Relaxed structures from a DFT study of interstitial H in amorphous In-Ga-Zn oxide (In:Ga:Zn = 5:1:6)

They can include metastable forms and reference structures, such as a clean host or a free molecule. Learned potentials proposed many of the starting structures, and made any amorphous part.

A periodic cell (Ga6HIn30O90Zn36, charge +1), relaxed in r2SCAN:
163
Lattice="12.7547 0 0 0 12.7547 0 0 0 12.7547" pbc="T T T"
In 7.513 11.297 0.027
In 1.253 11.674 0.038
Zn 12.435 8.439 0.067
O 10.659 1.234 0.183
In 8.785 2.362 0.23
O 7.583 0.601 0.264
O 1.952 1.116 0.293
O 0.87 4.285 0.419
Zn 10.255 6.058 0.407
Zn 4.641 10.161 0.353
Zn 9.78 9.381 0.61
In 11.775 3.317 0.651
O 6.881 3.191 0.765
O 3.136 11.411 1.081
In 6.435 5.132 1.444
O 6.791 7.301 1.404
Zn 3.128 4.582 1.493
O 9.151 11.067 1.51
O 9.904 7.645 1.62
O 3.54 8.646 1.607
O 6.224 10.084 1.631
O 4.748 1.167 1.701
Zn 0.614 5.72 1.707
O 0.36 7.691 1.696
O 12.65 12.264 1.668
In 10.374 0.068 1.894
In 6.79 1.103 2.098
In 1.2 1.357 2.238
O 8.995 1.756 2.339
O 11.571 5.246 2.329
O 12.191 2.487 2.543
O 4.785 4.81 2.632
O 2.461 2.945 2.704
O 8.121 5.064 2.711
In 5.302 8.48 2.68
O 2.203 5.761 2.814
Zn 7.733 10.492 2.888
Ga 2.924 11.128 2.863
In 8.283 7.149 2.995
In 11.498 7.539 3.102
In 2.012 7.903 3.079
In 4.449 2.627 3.352
O 1.608 9.967 3.431
In 12.603 11.214 3.538
O 7.209 12.267 3.496
O 6.482 2.504 3.642
O 1.864 12.61 3.59
Ga 11.77 3.949 3.697
O 11.268 9.569 3.664
In 8.399 3.253 3.759
O 4.356 10.712 3.921
O 10.749 12.497 3.874
O 6.285 7.066 4.016
Zn 1.948 4.199 4.135
O 8.147 9.024 4.144
O 3.733 7.851 4.335
H 10.001 5.648 4.38
O 9.935 6.63 4.378
O 0.352 7.479 4.526
Zn 5.526 12.197 4.532
Zn 8.718 0.096 4.594
O 10.221 3.76 4.643
In 4.581 5.859 4.582
O 4.271 1.022 4.764
O 0.278 4.425 4.936
Zn 9.772 9.874 4.949
O 3.708 4.024 4.999
Ga 2.6 0.393 5.221
O 8.4 1.791 5.5
Zn 12.672 9.148 5.53
In 3.484 9.644 5.609
O 12.679 11.216 5.696
Zn 11.087 12.281 5.849
Zn 0.429 6.137 5.947
In 6.701 7.966 5.856
O 9.25 11.511 5.945
O 1.805 1.814 6.02
Zn 10.078 2.465 6.225
O 5.497 9.551 6.23
Zn 10.039 7.131 6.317
O 10.837 8.898 6.32
O 6.239 12.476 6.326
O 2.977 11.716 6.378
Zn 3.445 2.795 6.486
O 5.098 6.477 6.638
O 1.65 9.226 6.551
In 6.686 1.757 6.825
O 6.524 3.82 6.848
O 11.254 1.118 6.883
O 8.173 6.891 6.856
O 11.534 6.173 6.996
Zn 8.117 4.848 7.238
Zn 0.339 1.817 7.268
Zn 1.202 11.214 7.287
Zn 7.818 11.698 7.259
Zn 4.526 12.44 7.34
O 9.667 3.808 7.543
O 1.722 6.505 7.495
Zn 3.551 7.181 7.676
O 4.624 1.592 7.764
Ga 11.216 4.672 7.911
O 0.017 3.624 8.12
O 3.429 3.919 8.05
In 5.412 4.954 8.248
Zn 1.092 8.311 8.212
Zn 10.878 9.088 8.182
Zn 5.719 9.838 8.152
O 0.549 0.097 8.3
O 7.596 10.131 8.32
O 7.43 0.653 8.538
Zn 1.765 4.794 8.47
O 3.989 8.913 8.546
Zn 11.327 12.639 8.546
Zn 7.961 7.243 8.888
O 4.824 11.451 8.994
O 7.532 5.337 9.098
O 1.359 10.27 9.108
O 10.762 10.831 9.15
Ga 3.975 2.437 9.306
O 4.235 6.335 9.426
O 9.604 8.145 9.373
O 12.314 8.261 9.364
O 10.907 5.036 9.768
Zn 1.538 0.213 9.923
Zn 8.708 1.058 9.907
O 10.582 1.12 9.857
O 2.36 1.968 10.001
O 5.041 3.811 10.034
In 3.238 10.385 10.003
Zn 12.421 3.743 10.077
Zn 4.913 8.016 10.098
O 6.784 8.138 10.143
In 8.785 9.997 10.072
In 6.168 12.505 10.165
O 1.464 4.634 10.413
Zn 10.966 7.088 10.364
In 12.417 10.161 10.446
In 8.952 4.618 10.538
O 8.129 11.916 10.742
O 5.011 1.353 10.927
O 8.093 2.732 10.932
O 2.728 12.041 11.175
O 12.696 12.238 11.193
In 3.994 5.428 11.284
Ga 11.55 0.894 11.36
O 12.532 2.478 11.499
O 4.079 9.116 11.484
In 5.992 3.072 11.691
Zn 0.835 5.872 11.741
O 8.99 6.376 11.661
In 1.921 2.899 11.829
O 11.114 9.564 12.002
O 5.971 5.597 12.129
O 11.89 6.658 12.056
In 7.256 7.451 12.067
O 8.219 9.402 12.105
O 1.151 9.631 12.137
O 5.518 11.61 12.063
O 2.557 6.504 12.341
O 3.743 3.739 12.561
Zn 2.623 8.379 12.618
In 4.041 0.361 12.66
O 10.017 4.085 12.69

A periodic cell (Ga6HIn30O90Zn36, charge +1), relaxed in HSE06:
163
Lattice="12.7547 0 0 0 12.7547 0 0 0 12.7547" pbc="T T T"
In 7.523 11.304 0.017
In 1.262 11.671 0.039
Zn 12.452 8.438 0.063
O 10.66 1.223 0.196
In 8.8 2.371 0.24
O 7.623 0.6 0.278
O 1.959 1.125 0.292
O 0.868 4.297 0.414
Zn 10.277 6.059 0.401
Zn 4.641 10.183 0.363
Zn 9.779 9.381 0.6
O 6.895 3.197 0.736
In 11.792 3.312 0.651
O 3.133 11.421 1.091
In 6.442 5.116 1.445
O 6.804 7.282 1.398
Zn 3.13 4.567 1.498
O 9.134 11.066 1.503
O 9.907 7.645 1.625
O 3.532 8.626 1.614
O 6.204 10.045 1.643
O 4.763 1.18 1.683
Zn 0.613 5.721 1.719
O 0.359 7.691 1.703
O 12.666 12.259 1.664
In 10.345 0.058 1.885
In 6.793 1.104 2.082
In 1.21 1.352 2.23
O 8.995 1.758 2.337
O 11.577 5.258 2.345
O 12.226 2.505 2.531
O 4.79 4.816 2.623
In 5.3 8.422 2.637
O 2.475 2.933 2.7
O 8.106 5.066 2.725
O 2.209 5.767 2.811
Zn 7.702 10.486 2.882
Ga 2.909 11.14 2.87
In 8.286 7.146 2.988
In 11.499 7.546 3.1
In 2.006 7.909 3.082
In 4.458 2.628 3.345
O 1.591 9.974 3.403
In 12.591 11.212 3.52
O 7.191 12.272 3.481
O 6.488 2.52 3.593
O 1.866 12.628 3.59
In 8.401 3.248 3.745
Ga 11.774 3.951 3.694
O 11.273 9.566 3.666
O 10.743 12.488 3.845
O 4.321 10.751 3.948
O 6.269 7.058 4.004
Zn 1.955 4.193 4.122
O 8.142 9.01 4.128
O 3.726 7.852 4.328
H 10.002 5.655 4.361
O 9.934 6.631 4.367
O 0.348 7.485 4.522
Zn 5.518 12.223 4.536
Zn 8.686 0.098 4.596
O 10.222 3.735 4.617
In 4.563 5.863 4.567
O 4.27 1.047 4.764
O 0.286 4.431 4.922
Zn 9.764 9.861 4.947
O 3.718 4.031 4.987
Ga 2.605 0.404 5.216
O 8.374 1.796 5.5
Zn 12.668 9.162 5.518
In 3.484 9.653 5.597
O 12.676 11.223 5.672
In 6.673 7.931 5.844
Zn 11.081 12.289 5.816
Zn 0.416 6.141 5.947
O 9.241 11.512 5.929
O 1.815 1.817 6.026
Zn 10.064 2.458 6.216
O 5.478 9.506 6.244
Zn 10.034 7.133 6.306
O 10.831 8.899 6.328
O 6.236 12.484 6.337
O 2.979 11.733 6.377
Zn 3.455 2.804 6.482
O 1.66 9.245 6.543
O 5.095 6.451 6.627
O 11.245 1.107 6.877
In 6.696 1.749 6.864
O 6.522 3.799 6.889
O 8.158 6.899 6.852
O 11.523 6.169 6.997
Zn 8.11 4.848 7.249
Zn 0.332 1.81 7.254
Zn 1.206 11.224 7.276
Zn 7.816 11.685 7.257
Zn 4.521 12.45 7.352
O 9.67 3.816 7.516
O 1.725 6.514 7.507
Zn 3.567 7.165 7.689
O 4.628 1.598 7.777
Ga 11.21 4.67 7.909
O 0.001 3.62 8.116
O 3.43 3.92 8.059
Zn 1.111 8.328 8.214
Zn 10.871 9.101 8.19
Zn 5.702 9.839 8.153
O 0.551 0.099 8.303
In 5.413 4.943 8.258
O 7.579 10.141 8.346
Zn 1.758 4.795 8.476
O 7.425 0.651 8.559
O 3.978 8.901 8.575
Zn 11.335 12.65 8.56
Zn 7.958 7.25 8.892
O 4.815 11.45 9.005
O 7.54 5.339 9.104
O 1.362 10.281 9.118
O 10.758 10.834 9.169
Ga 3.97 2.449 9.303
O 4.261 6.316 9.438
O 9.599 8.153 9.386
O 12.318 8.284 9.357
O 10.889 5.027 9.763
Zn 1.538 0.216 9.935
Zn 8.707 1.053 9.929
O 10.582 1.104 9.884
O 2.381 1.961 10.026
O 5.053 3.798 10.041
In 3.232 10.385 10.012
Zn 12.402 3.722 10.073
Zn 4.904 8.016 10.115
In 8.781 10.001 10.073
O 6.775 8.115 10.163
In 6.159 12.493 10.171
Zn 10.99 7.09 10.342
O 1.426 4.609 10.405
In 8.946 4.628 10.539
In 12.417 10.165 10.451
O 8.112 11.909 10.743
O 5.033 1.343 10.947
O 8.113 2.745 10.942
O 2.735 12.037 11.186
O 12.704 12.236 11.203
In 4.028 5.424 11.298
Ga 11.554 0.885 11.38
O 12.53 2.469 11.512
O 4.085 9.141 11.49
In 6.015 3.052 11.676
Zn 0.85 5.868 11.731
O 8.979 6.352 11.682
In 1.916 2.908 11.828
O 11.902 6.666 12.042
O 11.135 9.582 12.02
O 5.974 5.604 12.146
In 7.269 7.444 12.07
O 8.216 9.408 12.097
O 1.158 9.639 12.134
O 5.534 11.629 12.087
O 2.573 6.52 12.282
O 3.727 3.748 12.549
Zn 2.637 8.384 12.613
In 4.038 0.366 12.662
O 10.04 4.073 12.713

A periodic cell (Ga6In30O90Zn36), relaxed in r2SCAN:
162
Lattice="12.7547 0 0 0 12.7547 0 0 0 12.7547" pbc="T T T"
Zn 12.423 8.444 0.103
In 7.521 11.316 0.057
In 1.26 11.676 0.07
O 10.655 1.227 0.204
In 8.793 2.365 0.242
O 7.55 0.625 0.265
O 1.97 1.127 0.311
O 0.914 4.307 0.442
Zn 10.277 6.051 0.449
Zn 4.648 10.164 0.391
Zn 9.783 9.409 0.64
In 11.784 3.362 0.685
O 6.88 3.195 0.774
O 3.146 11.423 1.108
O 6.858 7.295 1.438
Zn 3.115 4.62 1.491
In 6.451 5.135 1.468
O 9.146 11.099 1.541
O 9.93 7.678 1.589
O 3.576 8.641 1.621
O 4.75 1.173 1.738
Zn 0.572 5.742 1.748
O 0.336 7.711 1.745
O 6.226 10.082 1.658
O 12.665 12.283 1.69
In 10.391 0.095 1.937
In 6.799 1.136 2.12
O 11.527 5.137 2.202
In 1.204 1.39 2.252
O 8.982 1.76 2.347
O 12.2 2.486 2.555
O 4.778 4.846 2.64
O 2.472 2.975 2.716
O 8.149 5.025 2.686
In 5.361 8.417 2.661
O 2.187 5.796 2.81
Zn 7.716 10.516 2.924
Ga 2.942 11.171 2.894
In 8.38 7.095 3.057
In 2.028 7.931 3.097
In 11.48 7.646 3.161
In 4.454 2.666 3.367
O 1.628 10 3.439
O 7.208 12.301 3.519
In 12.629 11.266 3.576
O 1.874 12.65 3.617
O 6.488 2.546 3.658
Ga 11.705 3.988 3.7
O 11.262 9.679 3.672
In 8.423 3.268 3.797
O 10.764 12.564 3.921
O 6.324 7.031 4.038
O 4.355 10.786 3.972
Zn 1.937 4.238 4.13
O 8.091 9.069 4.193
O 10.002 6.78 4.305
O 3.77 7.873 4.337
Zn 8.736 0.104 4.613
In 4.608 5.878 4.623
O 0.395 7.549 4.556
Zn 5.533 12.255 4.562
O 10.263 3.548 4.673
O 4.273 1.083 4.81
O 0.254 4.508 4.883
O 3.692 4.06 5.014
Zn 9.762 9.837 4.98
Ga 2.606 0.423 5.253
O 8.373 1.771 5.55
Zn 12.698 9.188 5.58
In 3.512 9.663 5.619
O 12.714 11.245 5.731
In 6.77 8.012 5.834
Zn 0.417 6.179 5.949
Zn 11.082 12.251 5.887
O 9.248 11.504 5.963
O 1.799 1.837 6.055
Zn 10.087 7.074 6.17
Zn 10.075 2.407 6.276
O 10.87 8.904 6.342
O 5.51 9.546 6.262
O 2.985 11.745 6.407
O 6.232 12.484 6.364
Zn 3.45 2.819 6.496
O 1.69 9.252 6.591
O 5.114 6.493 6.667
O 11.256 1.077 6.949
In 6.684 1.77 6.863
O 6.538 3.837 6.868
O 8.21 6.909 6.863
O 11.555 6.204 7.041
Zn 8.143 4.873 7.236
Zn 0.335 1.809 7.306
Zn 1.23 11.228 7.326
Zn 7.822 11.709 7.276
Zn 4.528 12.451 7.378
O 1.739 6.521 7.509
O 9.678 3.807 7.553
Zn 3.571 7.198 7.696
O 4.627 1.607 7.789
Ga 11.222 4.682 7.915
O 0.023 3.628 8.135
O 3.439 3.937 8.069
Zn 1.108 8.314 8.237
Zn 10.887 9.036 8.198
Zn 5.734 9.841 8.176
O 0.57 0.098 8.342
In 5.439 4.976 8.268
O 7.606 10.15 8.352
Zn 1.767 4.81 8.481
O 7.434 0.66 8.569
O 4.007 8.92 8.585
Zn 11.341 12.619 8.59
Zn 7.989 7.254 8.882
O 4.835 11.457 9.024
O 7.558 5.345 9.11
O 1.373 10.27 9.145
O 10.777 10.813 9.171
Ga 3.975 2.461 9.32
O 9.619 8.152 9.416
O 12.334 8.255 9.399
O 4.256 6.346 9.451
O 10.918 5.04 9.776
Zn 8.723 1.062 9.931
O 10.598 1.116 9.89
Zn 1.554 0.221 9.964
O 2.369 1.981 10.025
O 5.063 3.818 10.049
In 3.254 10.387 10.034
Zn 12.425 3.753 10.097
Zn 4.944 8.025 10.126
In 8.808 10.009 10.096
O 6.814 8.132 10.162
In 6.182 12.509 10.195
O 1.466 4.644 10.423
Zn 10.974 7.076 10.396
In 12.427 10.157 10.471
In 8.969 4.619 10.562
O 8.145 11.927 10.768
O 5.01 1.351 10.948
O 8.089 2.731 10.938
O 2.739 12.041 11.208
O 12.71 12.247 11.221
In 4.032 5.439 11.307
Ga 11.565 0.906 11.396
O 12.541 2.495 11.531
O 4.097 9.12 11.511
In 6.002 3.059 11.705
O 9.029 6.384 11.677
Zn 0.864 5.879 11.769
In 1.932 2.915 11.851
O 11.127 9.596 12.033
O 11.918 6.661 12.079
In 7.301 7.459 12.093
O 8.226 9.425 12.125
O 5.523 11.611 12.089
O 5.995 5.625 12.154
O 1.161 9.629 12.176
O 2.59 6.509 12.362
O 3.766 3.747 12.572
O 10.02 4.069 12.64
Zn 2.637 8.384 12.64
In 4.052 0.368 12.69

A periodic cell (Ga6HIn30O90Zn36, net moment 1 μB), relaxed in r2SCAN:
163
Lattice="12.7547 0 0 0 12.7547 0 0 0 12.7547" pbc="T T T"
Zn 12.421 8.412 0.03
In 7.587 11.457 0.046
In 1.291 11.596 0.019
O 7.281 0.781 0.163
O 2.018 1.044 0.237
In 8.782 2.358 0.237
Zn 4.738 10.1 0.35
O 0.924 4.3 0.495
Zn 10.286 6.069 0.461
O 6.904 3.321 0.709
Zn 9.804 9.498 0.661
In 11.779 3.414 0.76
O 3.192 11.345 1.063
Zn 3.043 4.591 1.483
In 6.415 5.196 1.459
O 6.901 7.342 1.522
O 9.161 11.187 1.517
O 9.947 7.726 1.619
O 12.714 12.078 1.631
O 4.712 1.177 1.656
O 0.364 7.729 1.707
O 3.593 8.58 1.651
O 6.234 10.09 1.661
Zn 0.556 5.749 1.78
In 10.593 0.274 1.939
In 6.746 1.104 2.139
In 1.202 1.296 2.142
O 12.022 1.976 2.173
O 11.493 5.14 2.163
O 8.912 1.735 2.318
O 4.735 4.804 2.618
O 2.35 2.928 2.73
O 8.118 5.052 2.732
In 5.373 8.486 2.749
O 2.158 5.763 2.854
Zn 7.796 10.487 2.852
Ga 2.97 11.124 2.851
In 8.399 7.092 3.095
In 11.525 7.814 3.099
In 2.047 7.904 3.094
In 4.366 2.637 3.329
O 1.677 9.969 3.492
O 7.203 12.256 3.497
O 6.411 2.535 3.641
In 12.675 11.252 3.575
O 1.878 12.607 3.568
O 11.226 9.749 3.663
In 8.345 3.235 3.771
O 4.388 10.698 3.921
O 10.749 12.533 3.919
Ga 11.242 4.861 4.012
Zn 1.737 4.156 4.133
O 6.281 7.013 4.081
O 8.205 9.003 4.095
O 10.266 6.529 4.25
O 3.735 7.832 4.382
Zn 8.761 0.076 4.541
O 0.378 7.597 4.548
O 10.161 3.588 4.647
In 4.506 5.82 4.563
Zn 5.54 12.178 4.55
O 4.268 1.011 4.726
O 0.104 4.702 4.883
O 3.558 4.021 4.989
Zn 9.736 9.874 4.98
Ga 2.591 0.426 5.202
O 8.364 1.732 5.502
Zn 12.695 9.197 5.611
In 3.462 9.647 5.588
O 12.705 11.223 5.729
Zn 11.088 12.259 5.859
O 1.783 1.841 6.013
Zn 0.474 6.272 6.021
In 6.587 7.803 5.978
O 9.236 11.5 5.978
Zn 10.097 7.052 6.15
Zn 10.067 2.399 6.225
O 5.472 9.523 6.218
O 10.832 8.871 6.301
O 2.956 11.729 6.342
O 6.219 12.451 6.352
Zn 3.411 2.84 6.527
O 1.675 9.22 6.613
O 5.046 6.366 6.665
O 8.261 6.761 6.736
In 6.669 1.74 6.821
O 11.265 1.082 6.9
O 6.542 3.797 6.901
O 11.549 6.194 7.053
Zn 8.162 4.806 7.246
Zn 0.333 1.802 7.291
Zn 1.24 11.214 7.318
Zn 7.857 11.783 7.283
Zn 4.491 12.437 7.332
O 9.707 3.766 7.543
O 1.727 6.484 7.585
O 4.602 1.59 7.736
Zn 3.569 7.108 7.754
Ga 11.226 4.669 7.936
H 6.846 8.387 7.968
O 3.449 3.897 8.139
Zn 5.723 9.787 8.147
O 0.01 3.596 8.161
Zn 10.875 9.013 8.168
O 0.589 0.079 8.312
In 5.45 4.886 8.334
Zn 1.11 8.295 8.275
O 7.484 0.698 8.533
Zn 1.753 4.736 8.546
O 4.026 8.824 8.614
Zn 11.358 12.629 8.551
O 7.409 10.565 8.71
Zn 7.909 7.278 8.858
O 4.758 11.391 8.936
O 7.562 5.372 9.107
O 1.371 10.223 9.125
O 10.787 10.81 9.123
Ga 4.026 2.36 9.357
O 9.552 8.183 9.365
O 12.286 8.239 9.382
O 4.287 6.267 9.494
O 10.674 1.181 9.803
O 10.88 5.03 9.786
Zn 8.785 1.108 9.905
Zn 1.554 0.196 9.954
O 2.38 1.94 10.029
In 3.255 10.31 10.018
In 6.299 12.29 10.039
O 5.122 3.719 10.135
Zn 12.329 3.672 10.136
Zn 4.961 7.944 10.184
O 6.822 8.162 10.231
In 8.919 10.061 10.183
Zn 10.92 7.079 10.394
In 12.427 10.149 10.439
O 1.367 4.563 10.454
In 8.932 4.645 10.606
O 5.029 1.174 10.783
O 8.294 12.029 10.825
O 8.121 2.728 10.912
O 2.742 11.964 11.166
O 12.713 12.22 11.187
Ga 11.524 0.861 11.375
In 4.099 5.355 11.366
O 4.093 9.07 11.522
O 12.487 2.45 11.618
In 6.053 2.734 11.721
O 9.037 6.428 11.701
In 1.898 2.874 11.849
Zn 0.865 5.844 11.783
O 11.072 9.535 11.947
O 5.591 11.521 11.994
O 11.911 6.635 12.066
O 1.163 9.556 12.125
O 5.942 5.859 12.223
In 7.323 7.54 12.178
O 8.235 9.494 12.156
O 2.598 6.448 12.357
In 4.088 0.265 12.605
O 3.733 3.681 12.596
O 10.343 0.927 12.743
O 10.017 4.063 12.654
Zn 2.665 8.32 12.665

A periodic cell (Ga6HIn30O90Zn36, net moment 1 μB), relaxed in HSE06:
163
Lattice="12.7547 0 0 0 12.7547 0 0 0 12.7547" pbc="T T T"
Zn 12.325 8.431 0.024
In 7.576 11.437 0.032
O 7.297 0.785 0.13
In 1.289 11.62 0.06
In 8.781 2.365 0.215
O 1.997 1.056 0.281
Zn 10.194 6.103 0.366
Zn 4.689 10.136 0.405
O 0.896 4.346 0.478
O 6.925 3.393 0.609
Zn 9.713 9.448 0.667
In 11.77 3.472 0.775
O 3.168 11.362 1.128
In 6.388 5.215 1.41
Zn 3.013 4.559 1.526
O 6.899 7.322 1.455
O 9.068 11.123 1.498
O 9.944 7.705 1.597
O 4.723 1.202 1.678
O 0.318 7.742 1.703
O 3.527 8.542 1.68
O 6.151 10.033 1.72
O 12.704 12.118 1.65
Zn 0.546 5.781 1.788
In 10.614 0.346 1.938
In 6.754 1.09 2.109
O 12.029 2.006 2.143
In 1.194 1.292 2.191
O 11.498 5.138 2.188
O 8.902 1.754 2.285
O 4.729 4.805 2.594
O 2.34 2.927 2.747
O 8.09 5.049 2.692
In 5.344 8.353 2.657
O 2.142 5.779 2.878
Zn 7.711 10.454 2.864
Ga 2.934 11.107 2.92
In 8.39 7.073 3.04
In 11.505 7.804 3.109
In 2.017 7.918 3.146
In 4.371 2.65 3.333
O 1.58 9.969 3.396
O 7.167 12.259 3.475
O 6.418 2.544 3.568
O 11.175 9.739 3.627
In 12.623 11.232 3.554
O 1.884 12.614 3.611
In 8.329 3.248 3.737
O 10.726 12.538 3.878
Ga 11.229 4.857 4.021
O 6.252 6.949 4.023
O 8.16 8.946 4.115
O 4.317 10.744 4.053
Zn 1.723 4.159 4.158
O 10.238 6.525 4.253
O 3.732 7.847 4.424
Zn 8.732 0.077 4.517
Zn 5.515 12.24 4.546
O 10.137 3.573 4.614
In 4.474 5.817 4.552
O 0.349 7.607 4.561
O 4.272 1.074 4.776
O 0.082 4.705 4.906
O 3.561 4.021 4.982
Zn 9.717 9.857 4.961
Ga 2.621 0.401 5.241
O 8.323 1.723 5.502
Zn 12.71 9.214 5.621
In 3.583 9.624 5.726
O 12.694 11.229 5.704
Zn 11.078 12.274 5.821
In 6.615 7.76 5.876
O 9.235 11.503 5.93
O 1.791 1.825 6.006
Zn 0.44 6.283 6.046
Zn 10.033 2.395 6.204
Zn 10.065 7.066 6.151
O 10.819 8.881 6.31
O 3.013 11.745 6.425
O 6.221 12.443 6.353
Zn 3.44 2.791 6.499
O 5.556 9.38 6.487
O 5.086 6.329 6.648
O 1.705 9.268 6.601
O 11.248 1.082 6.886
In 6.659 1.718 6.856
O 6.536 3.759 6.937
O 8.219 6.865 6.852
O 11.509 6.21 7.081
Zn 7.855 11.815 7.246
Zn 0.326 1.805 7.257
Zn 8.133 4.824 7.265
Zn 1.253 11.243 7.303
Zn 4.574 12.345 7.431
O 9.691 3.784 7.505
O 1.73 6.478 7.564
Zn 3.594 7.043 7.705
O 4.617 1.519 7.812
H 8.378 9.572 7.809
Ga 11.216 4.654 7.911
O 12.747 3.593 8.141
O 3.435 3.847 8.113
Zn 10.992 8.992 8.172
O 0.603 0.106 8.303
In 5.439 4.859 8.338
Zn 1.311 8.365 8.314
Zn 5.851 9.525 8.421
O 7.88 10.185 8.359
Zn 1.756 4.744 8.532
Zn 11.401 12.642 8.546
O 7.458 0.603 8.562
O 3.827 8.767 8.668
Zn 7.998 7.206 8.953
O 4.996 11.252 9.019
O 7.544 5.321 9.131
O 10.892 10.797 9.127
O 1.432 10.328 9.158
Ga 3.966 2.373 9.348
O 9.637 8.151 9.388
O 12.416 8.266 9.371
O 4.217 6.181 9.466
O 10.668 1.13 9.826
O 10.875 5.007 9.769
Zn 8.789 1.044 9.903
O 6.625 8.222 9.916
Zn 1.547 0.178 9.969
In 3.316 10.348 10.043
O 2.356 1.931 10.069
Zn 12.341 3.634 10.105
O 5.082 3.706 10.132
Zn 11.071 7.022 10.245
Zn 4.759 7.848 10.238
In 6.238 12.413 10.187
In 9.21 10.031 10.336
O 1.351 4.547 10.442
In 12.509 10.165 10.45
In 8.939 4.61 10.595
O 8.225 11.894 10.756
O 4.976 1.203 10.859
O 8.132 2.688 10.877
O 2.765 11.971 11.204
O 12.733 12.236 11.217
Ga 11.528 0.859 11.401
In 3.985 5.32 11.352
O 12.457 2.461 11.635
O 4.079 9.099 11.567
In 6.072 2.758 11.67
O 8.845 6.371 11.688
Zn 0.811 5.847 11.751
In 1.855 2.868 11.872
O 10.957 9.608 11.862
O 11.849 6.671 12.022
In 7.178 7.559 12.042
O 8.145 9.431 12.109
O 5.571 11.568 12.086
O 5.779 5.973 12.194
O 2.524 6.526 12.226
O 1.072 9.591 12.175
O 3.662 3.695 12.608
O 10.015 4.067 12.629
In 4.048 0.297 12.677
O 10.306 0.887 12.733
Zn 2.611 8.353 12.689

A periodic cell (Ga6HIn30O90Zn36, charge +1), relaxed in r2SCAN:
163
Lattice="12.7547 0 0 0 12.7547 0 0 0 12.7547" pbc="T T T"
Zn 12.454 8.408 0.028
In 7.575 11.403 0.036
In 1.283 11.607 0.023
O 7.325 0.715 0.198
O 2.007 1.08 0.246
In 8.76 2.317 0.235
Zn 4.713 10.127 0.372
O 0.924 4.301 0.457
Zn 10.29 6.08 0.462
Zn 9.803 9.507 0.632
In 11.776 3.414 0.71
O 6.888 3.265 0.775
O 3.176 11.368 1.081
Zn 3.072 4.59 1.487
In 6.436 5.178 1.469
O 6.909 7.311 1.469
O 9.145 11.162 1.531
O 9.943 7.741 1.624
O 3.595 8.586 1.623
O 12.717 12.108 1.633
O 4.693 1.186 1.72
Zn 0.576 5.781 1.7
O 0.365 7.746 1.704
O 6.24 10.065 1.672
In 10.606 0.268 1.931
In 6.734 1.093 2.139
O 11.496 5.168 2.09
In 1.192 1.33 2.155
O 12.009 2.008 2.155
O 8.921 1.737 2.353
O 4.756 4.808 2.634
O 2.356 2.958 2.728
O 8.145 5.042 2.746
In 5.375 8.429 2.69
O 2.155 5.786 2.809
Zn 7.779 10.491 2.874
Ga 2.959 11.152 2.869
In 8.413 7.098 3.061
In 2.059 7.922 3.082
In 11.529 7.904 3.085
In 4.365 2.655 3.359
O 1.661 9.983 3.464
O 7.201 12.265 3.516
In 12.683 11.283 3.578
O 1.876 12.636 3.582
O 6.408 2.497 3.692
O 11.188 9.818 3.659
In 8.322 3.222 3.762
Ga 11.316 4.991 3.922
O 4.37 10.745 3.946
O 10.787 12.598 3.927
O 6.313 6.994 4.035
Zn 1.754 4.22 4.108
O 10.283 6.58 4.247
O 8.177 8.983 4.163
O 3.767 7.844 4.356
Zn 8.788 0.106 4.497
O 0.379 7.638 4.527
O 10.196 3.697 4.591
In 4.556 5.838 4.599
Zn 5.525 12.214 4.553
O 4.256 1.062 4.793
O 0.112 4.758 4.861
O 3.553 4.063 4.997
Zn 9.727 9.906 5.006
Ga 2.584 0.425 5.227
O 8.357 1.77 5.524
H 10.069 3.938 5.554
Zn 12.727 9.223 5.623
In 3.505 9.65 5.597
O 12.743 11.24 5.734
In 6.703 7.916 5.861
O 9.234 11.56 5.944
Zn 11.104 12.22 5.859
O 1.757 1.836 6.025
Zn 0.505 6.332 6.007
Zn 10.103 7.114 6.158
O 5.513 9.512 6.241
O 10.857 8.92 6.307
O 2.97 11.732 6.367
O 6.192 12.457 6.358
Zn 3.377 2.843 6.508
O 1.712 9.221 6.608
Zn 9.813 2.057 6.689
O 5.126 6.438 6.663
In 6.58 1.741 6.801
O 8.248 6.872 6.801
O 6.533 3.806 6.869
O 11.265 0.991 7.002
O 11.579 6.266 7.045
O 9.791 3.928 7.115
Zn 8.117 4.859 7.218
Zn 0.338 1.781 7.325
Zn 1.265 11.213 7.339
Zn 7.818 11.741 7.265
Zn 4.482 12.433 7.372
O 1.766 6.51 7.553
Zn 3.607 7.167 7.715
O 4.578 1.593 7.771
Ga 11.271 4.716 7.883
O 0.002 3.601 8.121
O 3.443 3.925 8.1
Zn 5.745 9.831 8.15
Zn 10.911 8.996 8.183
O 0.6 0.072 8.336
In 5.44 4.924 8.297
Zn 1.153 8.314 8.286
O 7.605 10.187 8.348
O 7.475 0.694 8.508
Zn 1.761 4.781 8.518
O 4.04 8.884 8.59
Zn 11.386 12.542 8.624
Zn 8.017 7.208 8.879
O 4.83 11.434 8.997
O 7.603 5.302 9.085
O 1.392 10.232 9.138
O 10.779 10.767 9.161
Ga 3.982 2.426 9.344
O 9.626 8.127 9.382
O 12.337 8.222 9.394
O 4.292 6.313 9.464
O 10.832 4.958 9.714
O 10.628 1.154 9.803
Zn 8.743 1.043 9.943
Zn 1.565 0.203 9.973
O 2.347 1.972 10.008
In 3.279 10.337 10.036
Zn 12.337 3.658 10.094
O 5.092 3.776 10.092
Zn 4.998 7.991 10.125
O 6.868 8.132 10.14
In 8.8 9.988 10.078
In 6.197 12.473 10.147
O 1.359 4.575 10.413
Zn 10.955 7.061 10.393
In 12.434 10.132 10.455
In 8.926 4.613 10.653
O 8.165 11.954 10.736
O 4.973 1.289 10.881
O 8.064 2.706 10.926
O 2.752 11.99 11.182
O 12.71 12.225 11.183
In 4.091 5.416 11.337
Ga 11.517 0.861 11.367
O 4.143 9.077 11.511
O 12.478 2.452 11.583
In 5.985 2.91 11.748
Zn 0.87 5.854 11.736
O 9.042 6.409 11.706
In 1.9 2.893 11.838
O 11.125 9.536 11.998
O 5.551 11.571 12.049
O 11.913 6.616 12.056
In 7.317 7.518 12.116
O 8.235 9.472 12.114
O 1.194 9.57 12.113
O 5.997 5.746 12.179
O 2.589 6.474 12.328
O 3.753 3.718 12.572
O 9.986 4.034 12.641
Zn 2.682 8.344 12.63
In 4.062 0.308 12.666
O 10.334 0.906 12.736
